Relaxed structures from a DFT study of CCHCHCHCC adsorbed on Ir(111)

They can include metastable forms and reference structures, such as a clean host or a free molecule. Learned potentials proposed many of the starting structures, and made any amorphous part.

A slab (C6H3Ir96), relaxed in rev-vdW-DF2 with the first 64 atoms held:
105
Lattice="10.9144 0 0 -5.4572 9.4522 0 0 0 30" pbc="T T F"
Ir 1.364 0.788 6
Ir 4.093 0.788 6
Ir 6.822 0.788 6
Ir 9.55 0.788 6
Ir 0 3.151 6
Ir 2.729 3.151 6
Ir 5.457 3.151 6
Ir 8.186 3.151 6
Ir -1.364 5.514 6
Ir 1.364 5.514 6
Ir 4.093 5.514 6
Ir 6.822 5.514 6
Ir -2.729 7.877 6
Ir 0 7.877 6
Ir 2.729 7.877 6
Ir 5.457 7.877 6
Ir 0 0 8.228
Ir 2.729 0 8.228
Ir 5.457 0 8.228
Ir 8.186 0 8.228
Ir -1.364 2.363 8.228
Ir 1.364 2.363 8.228
Ir 4.093 2.363 8.228
Ir 6.822 2.363 8.228
Ir -2.729 4.726 8.228
Ir 0 4.726 8.228
Ir 2.729 4.726 8.228
Ir 5.457 4.726 8.228
Ir -4.093 7.089 8.228
Ir -1.364 7.089 8.228
Ir 1.364 7.089 8.228
Ir 4.093 7.089 8.228
Ir 0 1.575 10.456
Ir 2.729 1.575 10.456
Ir 5.457 1.575 10.456
Ir 8.186 1.575 10.456
Ir -1.364 3.938 10.456
Ir 1.364 3.938 10.456
Ir 4.093 3.938 10.456
Ir 6.822 3.938 10.456
Ir -2.729 6.301 10.456
Ir 0 6.301 10.456
Ir 2.729 6.301 10.456
Ir 5.457 6.301 10.456
Ir -4.093 8.665 10.456
Ir -1.364 8.665 10.456
Ir 1.364 8.665 10.456
Ir 4.093 8.665 10.456
Ir 1.364 0.788 12.684
Ir 4.093 0.788 12.684
Ir 6.822 0.788 12.684
Ir 9.55 0.788 12.684
Ir 0 3.151 12.684
Ir 2.729 3.151 12.684
Ir 5.457 3.151 12.684
Ir 8.186 3.151 12.684
Ir -1.364 5.514 12.684
Ir 1.364 5.514 12.684
Ir 4.093 5.514 12.684
Ir 6.822 5.514 12.684
Ir -2.729 7.877 12.684
Ir 0 7.877 12.684
Ir 2.729 7.877 12.684
Ir 5.457 7.877 12.684
Ir -0.002 0.005 14.902
Ir 8.201 0.004 14.905
Ir -1.362 2.379 14.919
Ir 1.352 2.366 14.891
Ir 4.094 2.356 14.891
Ir 6.839 2.371 14.892
Ir -2.711 4.725 14.928
Ir -0.01 4.72 14.935
Ir 2.722 4.719 14.894
Ir 5.467 4.72 14.895
Ir -1.36 7.074 14.896
Ir 1.364 7.084 14.884
Ir 4.094 7.082 14.887
Ir 6.821 7.087 14.886
Ir -2.724 9.447 14.893
Ir 0.008 9.445 14.894
Ir 2.74 1.567 17.082
Ir 5.476 1.561 17.079
Ir 1.444 3.917 17.084
Ir 4.104 3.927 17.077
Ir 6.761 3.923 17.081
Ir 2.725 6.281 17.071
Ir 5.479 6.279 17.073
Ir -4.074 8.637 17.075
Ir 1.369 8.638 17.072
Ir 4.104 8.59 17.068
Ir -1.356 8.71 17.075
Ir 0.076 1.494 17.155
Ir 8.143 1.5 17.151
Ir -2.761 6.331 17.176
Ir 0.052 6.335 17.17
Ir -1.348 3.844 17.422
C 9.567 2.091 18.46
C -1.353 5.77 18.463
C -1.347 4.69 19.304
C 9.576 1.833 19.86
H 9.579 0.779 20.152
C -1.339 4.197 20.567
C -1.332 2.804 20.836
H -1.339 4.904 21.4
H -1.325 2.485 21.88

A slab (C6H3Ir96), relaxed in rev-vdW-DF2 with the first 64 atoms held:
105
Lattice="10.9144 0 0 -5.4572 9.4522 0 0 0 30" pbc="T T F"
Ir 1.364 0.788 6
Ir 4.093 0.788 6
Ir 6.822 0.788 6
Ir 9.55 0.788 6
Ir 0 3.151 6
Ir 2.729 3.151 6
Ir 5.457 3.151 6
Ir 8.186 3.151 6
Ir -1.364 5.514 6
Ir 1.364 5.514 6
Ir 4.093 5.514 6
Ir 6.822 5.514 6
Ir -2.729 7.877 6
Ir 0 7.877 6
Ir 2.729 7.877 6
Ir 5.457 7.877 6
Ir 0 0 8.228
Ir 2.729 0 8.228
Ir 5.457 0 8.228
Ir 8.186 0 8.228
Ir -1.364 2.363 8.228
Ir 1.364 2.363 8.228
Ir 4.093 2.363 8.228
Ir 6.822 2.363 8.228
Ir -2.729 4.726 8.228
Ir 0 4.726 8.228
Ir 2.729 4.726 8.228
Ir 5.457 4.726 8.228
Ir -4.093 7.089 8.228
Ir -1.364 7.089 8.228
Ir 1.364 7.089 8.228
Ir 4.093 7.089 8.228
Ir 0 1.575 10.456
Ir 2.729 1.575 10.456
Ir 5.457 1.575 10.456
Ir 8.186 1.575 10.456
Ir -1.364 3.938 10.456
Ir 1.364 3.938 10.456
Ir 4.093 3.938 10.456
Ir 6.822 3.938 10.456
Ir -2.729 6.301 10.456
Ir 0 6.301 10.456
Ir 2.729 6.301 10.456
Ir 5.457 6.301 10.456
Ir -4.093 8.665 10.456
Ir -1.364 8.665 10.456
Ir 1.364 8.665 10.456
Ir 4.093 8.665 10.456
Ir 1.364 0.788 12.684
Ir 4.093 0.788 12.684
Ir 6.822 0.788 12.684
Ir 9.55 0.788 12.684
Ir 0 3.151 12.684
Ir 2.729 3.151 12.684
Ir 5.457 3.151 12.684
Ir 8.186 3.151 12.684
Ir -1.364 5.514 12.684
Ir 1.364 5.514 12.684
Ir 4.093 5.514 12.684
Ir 6.822 5.514 12.684
Ir -2.729 7.877 12.684
Ir 0 7.877 12.684
Ir 2.729 7.877 12.684
Ir 5.457 7.877 12.684
Ir 2.726 0.002 14.88
Ir -1.344 2.348 14.896
Ir 1.375 2.354 14.926
Ir 4.096 2.372 14.891
Ir 6.835 2.364 14.889
Ir -2.724 4.723 14.906
Ir 0.027 4.709 14.912
Ir 2.733 4.733 14.884
Ir 5.456 4.745 14.914
Ir -1.361 7.076 14.889
Ir 1.371 7.082 14.888
Ir 4.092 7.087 14.911
Ir 6.792 7.07 14.938
Ir -5.449 9.447 14.884
Ir 0.01 9.445 14.894
Ir 2.746 9.444 14.903
Ir 2.798 1.533 17.062
Ir 5.495 1.549 17.076
Ir 8.174 1.588 17.07
Ir 4.181 3.847 17.109
Ir -1.333 3.915 17.09
Ir 6.874 3.91 17.086
Ir -2.681 6.277 17.089
Ir -0.015 6.306 17.07
Ir -3.972 8.631 17.121
Ir -1.331 8.652 17.074
Ir 1.364 8.662 17.067
Ir 4.064 8.651 17.12
Ir 0.009 1.606 17.207
Ir 1.338 3.907 17.212
Ir 2.692 6.364 17.158
Ir 5.568 6.281 17.394
C 2.772 4.538 18.414
C -5.342 9.429 18.352
C 3.521 5.636 18.831
C 4.782 8.544 19.168
C 4.774 5.93 19.449
C 5.426 7.207 19.37
H 6.398 7.243 19.874
H 4.06 8.915 19.905
H 5.255 5.135 20.027

A slab (C6H3Ir96), relaxed in rev-vdW-DF2 with the first 64 atoms held:
105
Lattice="10.9144 0 0 -5.4572 9.4522 0 0 0 30" pbc="T T F"
Ir 1.364 0.788 6
Ir 4.093 0.788 6
Ir 6.822 0.788 6
Ir 9.55 0.788 6
Ir 0 3.151 6
Ir 2.729 3.151 6
Ir 5.457 3.151 6
Ir 8.186 3.151 6
Ir -1.364 5.514 6
Ir 1.364 5.514 6
Ir 4.093 5.514 6
Ir 6.822 5.514 6
Ir -2.729 7.877 6
Ir 0 7.877 6
Ir 2.729 7.877 6
Ir 5.457 7.877 6
Ir 0 0 8.228
Ir 2.729 0 8.228
Ir 5.457 0 8.228
Ir 8.186 0 8.228
Ir -1.364 2.363 8.228
Ir 1.364 2.363 8.228
Ir 4.093 2.363 8.228
Ir 6.822 2.363 8.228
Ir -2.729 4.726 8.228
Ir 0 4.726 8.228
Ir 2.729 4.726 8.228
Ir 5.457 4.726 8.228
Ir -4.093 7.089 8.228
Ir -1.364 7.089 8.228
Ir 1.364 7.089 8.228
Ir 4.093 7.089 8.228
Ir 0 1.575 10.456
Ir 2.729 1.575 10.456
Ir 5.457 1.575 10.456
Ir 8.186 1.575 10.456
Ir -1.364 3.938 10.456
Ir 1.364 3.938 10.456
Ir 4.093 3.938 10.456
Ir 6.822 3.938 10.456
Ir -2.729 6.301 10.456
Ir 0 6.301 10.456
Ir 2.729 6.301 10.456
Ir 5.457 6.301 10.456
Ir -4.093 8.665 10.456
Ir -1.364 8.665 10.456
Ir 1.364 8.665 10.456
Ir 4.093 8.665 10.456
Ir 1.364 0.788 12.684
Ir 4.093 0.788 12.684
Ir 6.822 0.788 12.684
Ir 9.55 0.788 12.684
Ir 0 3.151 12.684
Ir 2.729 3.151 12.684
Ir 5.457 3.151 12.684
Ir 8.186 3.151 12.684
Ir -1.364 5.514 12.684
Ir 1.364 5.514 12.684
Ir 4.093 5.514 12.684
Ir 6.822 5.514 12.684
Ir -2.729 7.877 12.684
Ir 0 7.877 12.684
Ir 2.729 7.877 12.684
Ir 5.457 7.877 12.684
Ir 0.005 0.018 14.9
Ir 8.194 0.018 14.902
Ir 4.093 2.343 14.902
Ir -1.36 2.376 14.904
Ir 1.358 2.352 14.909
Ir 6.828 2.358 14.907
Ir 0.008 4.712 14.897
Ir 2.734 4.72 14.882
Ir 5.459 4.722 14.881
Ir 8.189 4.719 14.903
Ir -4.091 7.094 14.906
Ir -1.362 7.081 14.876
Ir 1.37 7.101 14.89
Ir 4.096 7.103 14.885
Ir -2.714 9.43 14.916
Ir -0.009 9.429 14.921
Ir 2.748 1.534 17.094
Ir 5.448 1.534 17.088
Ir 1.456 3.92 17.07
Ir 4.101 3.918 17.077
Ir 6.741 3.924 17.075
Ir -2.865 6.266 17.099
Ir 0.18 6.252 17.079
Ir 2.782 6.297 17.084
Ir 5.428 6.293 17.077
Ir 4.106 8.635 17.076
Ir -4.132 8.692 17.084
Ir 1.42 8.694 17.077
Ir 0.02 1.583 17.198
Ir 8.165 1.582 17.169
Ir -1.348 4.046 17.216
Ir -1.352 8.61 17.256
C -1.298 6.843 18.291
C -1.362 2.464 18.444
C -1.576 5.504 18.796
C 9.346 2.536 19.836
C -1.77 5.05 20.114
H 9.334 1.592 20.392
C -1.772 3.721 20.559
H -1.883 5.826 20.879
H -1.934 3.59 21.633

A slab (C6H3Ir96), relaxed in rev-vdW-DF2 with the first 64 atoms held:
105
Lattice="10.9144 0 0 -5.4572 9.4522 0 0 0 30" pbc="T T F"
Ir 1.364 0.788 6
Ir 4.093 0.788 6
Ir 6.822 0.788 6
Ir 9.55 0.788 6
Ir 0 3.151 6
Ir 2.729 3.151 6
Ir 5.457 3.151 6
Ir 8.186 3.151 6
Ir -1.364 5.514 6
Ir 1.364 5.514 6
Ir 4.093 5.514 6
Ir 6.822 5.514 6
Ir -2.729 7.877 6
Ir 0 7.877 6
Ir 2.729 7.877 6
Ir 5.457 7.877 6
Ir 0 0 8.228
Ir 2.729 0 8.228
Ir 5.457 0 8.228
Ir 8.186 0 8.228
Ir -1.364 2.363 8.228
Ir 1.364 2.363 8.228
Ir 4.093 2.363 8.228
Ir 6.822 2.363 8.228
Ir -2.729 4.726 8.228
Ir 0 4.726 8.228
Ir 2.729 4.726 8.228
Ir 5.457 4.726 8.228
Ir -4.093 7.089 8.228
Ir -1.364 7.089 8.228
Ir 1.364 7.089 8.228
Ir 4.093 7.089 8.228
Ir 0 1.575 10.456
Ir 2.729 1.575 10.456
Ir 5.457 1.575 10.456
Ir 8.186 1.575 10.456
Ir -1.364 3.938 10.456
Ir 1.364 3.938 10.456
Ir 4.093 3.938 10.456
Ir 6.822 3.938 10.456
Ir -2.729 6.301 10.456
Ir 0 6.301 10.456
Ir 2.729 6.301 10.456
Ir 5.457 6.301 10.456
Ir -4.093 8.665 10.456
Ir -1.364 8.665 10.456
Ir 1.364 8.665 10.456
Ir 4.093 8.665 10.456
Ir 1.364 0.788 12.684
Ir 4.093 0.788 12.684
Ir 6.822 0.788 12.684
Ir 9.55 0.788 12.684
Ir 0 3.151 12.684
Ir 2.729 3.151 12.684
Ir 5.457 3.151 12.684
Ir 8.186 3.151 12.684
Ir -1.364 5.514 12.684
Ir 1.364 5.514 12.684
Ir 4.093 5.514 12.684
Ir 6.822 5.514 12.684
Ir -2.729 7.877 12.684
Ir 0 7.877 12.684
Ir 2.729 7.877 12.684
Ir 5.457 7.877 12.684
Ir 0.005 0.006 14.89
Ir 2.736 0.004 14.896
Ir -1.348 2.374 14.91
Ir 1.378 2.41 14.943
Ir 4.098 2.359 14.891
Ir 6.836 2.353 14.888
Ir -2.72 4.732 14.888
Ir 0.005 4.733 14.892
Ir 2.728 4.724 14.905
Ir 5.463 4.718 14.894
Ir -4.072 7.082 14.908
Ir -1.359 7.083 14.905
Ir 1.355 7.079 14.893
Ir 4.094 7.079 14.907
Ir 0.009 9.431 14.902
Ir 2.729 9.433 14.906
Ir 5.498 1.543 17.089
Ir 0.016 1.553 17.072
Ir 2.76 1.556 17.089
Ir 8.202 1.558 17.072
Ir -1.361 3.87 17.136
Ir 4.162 3.888 17.071
Ir 6.804 3.895 17.068
Ir 2.833 6.256 17.096
Ir 5.484 6.298 17.068
Ir -4.087 8.664 17.075
Ir -1.392 8.72 17.073
Ir 4.145 8.681 17.073
Ir -2.813 6.342 17.213
Ir -0.009 6.298 17.192
Ir 1.398 8.695 17.208
Ir 1.48 3.848 17.389
C 1.412 7.079 18.377
C -1.67 5.553 18.55
C -0.49 4.93 18.77
C 2.243 6.251 19.201
C 0.618 4.237 19.369
C 1.924 4.826 19.416
H 2.993 6.696 19.861
H 0.411 3.339 19.957
H 2.679 4.264 19.971

A slab (C6H3Ir96), relaxed in rev-vdW-DF2 with the first 64 atoms held:
105
Lattice="10.9144 0 0 -5.4572 9.4522 0 0 0 30" pbc="T T F"
Ir 1.364 0.788 6
Ir 4.093 0.788 6
Ir 6.822 0.788 6
Ir 9.55 0.788 6
Ir 0 3.151 6
Ir 2.729 3.151 6
Ir 5.457 3.151 6
Ir 8.186 3.151 6
Ir -1.364 5.514 6
Ir 1.364 5.514 6
Ir 4.093 5.514 6
Ir 6.822 5.514 6
Ir -2.729 7.877 6
Ir 0 7.877 6
Ir 2.729 7.877 6
Ir 5.457 7.877 6
Ir 0 0 8.228
Ir 2.729 0 8.228
Ir 5.457 0 8.228
Ir 8.186 0 8.228
Ir -1.364 2.363 8.228
Ir 1.364 2.363 8.228
Ir 4.093 2.363 8.228
Ir 6.822 2.363 8.228
Ir -2.729 4.726 8.228
Ir 0 4.726 8.228
Ir 2.729 4.726 8.228
Ir 5.457 4.726 8.228
Ir -4.093 7.089 8.228
Ir -1.364 7.089 8.228
Ir 1.364 7.089 8.228
Ir 4.093 7.089 8.228
Ir 0 1.575 10.456
Ir 2.729 1.575 10.456
Ir 5.457 1.575 10.456
Ir 8.186 1.575 10.456
Ir -1.364 3.938 10.456
Ir 1.364 3.938 10.456
Ir 4.093 3.938 10.456
Ir 6.822 3.938 10.456
Ir -2.729 6.301 10.456
Ir 0 6.301 10.456
Ir 2.729 6.301 10.456
Ir 5.457 6.301 10.456
Ir -4.093 8.665 10.456
Ir -1.364 8.665 10.456
Ir 1.364 8.665 10.456
Ir 4.093 8.665 10.456
Ir 1.364 0.788 12.684
Ir 4.093 0.788 12.684
Ir 6.822 0.788 12.684
Ir 9.55 0.788 12.684
Ir 0 3.151 12.684
Ir 2.729 3.151 12.684
Ir 5.457 3.151 12.684
Ir 8.186 3.151 12.684
Ir -1.364 5.514 12.684
Ir 1.364 5.514 12.684
Ir 4.093 5.514 12.684
Ir 6.822 5.514 12.684
Ir -2.729 7.877 12.684
Ir 0 7.877 12.684
Ir 2.729 7.877 12.684
Ir 5.457 7.877 12.684
Ir -0.001 0.02 14.917
Ir 2.73 0.002 14.904
Ir 6.836 2.349 14.918
Ir -1.36 2.358 14.914
Ir 1.352 2.352 14.907
Ir 4.096 2.362 14.894
Ir 0.005 4.716 14.874
Ir 2.736 4.735 14.883
Ir 5.463 4.733 14.893
Ir 8.183 4.726 14.886
Ir -4.087 7.103 14.899
Ir -1.345 7.069 14.91
Ir 1.367 7.069 14.916
Ir 4.095 7.096 14.877
Ir 0.011 9.442 14.893
Ir 2.746 9.447 14.908
Ir 2.755 1.544 17.087
Ir 5.439 1.558 17.076
Ir -1.464 3.936 17.082
Ir 1.55 3.883 17.084
Ir 6.808 3.941 17.07
Ir 4.147 3.951 17.081
Ir -2.759 6.318 17.069
Ir 2.798 6.348 17.067
Ir 5.468 6.318 17.072
Ir -1.34 8.633 17.086
Ir 1.326 8.62 17.08
Ir -4.037 8.669 17.094
Ir 8.083 1.569 17.215
Ir 0.021 6.276 17.237
Ir 4.139 8.646 17.168
Ir 0.032 1.672 17.431
C 0.149 4.558 18.308
C 9.563 0.67 18.47
C -0.45 3.375 18.845
C 8.684 1.068 19.505
H 7.953 0.329 19.846
C -1.098 3.191 20.104
C 8.944 2.175 20.379
H -0.946 3.981 20.846
H 8.385 2.205 21.316
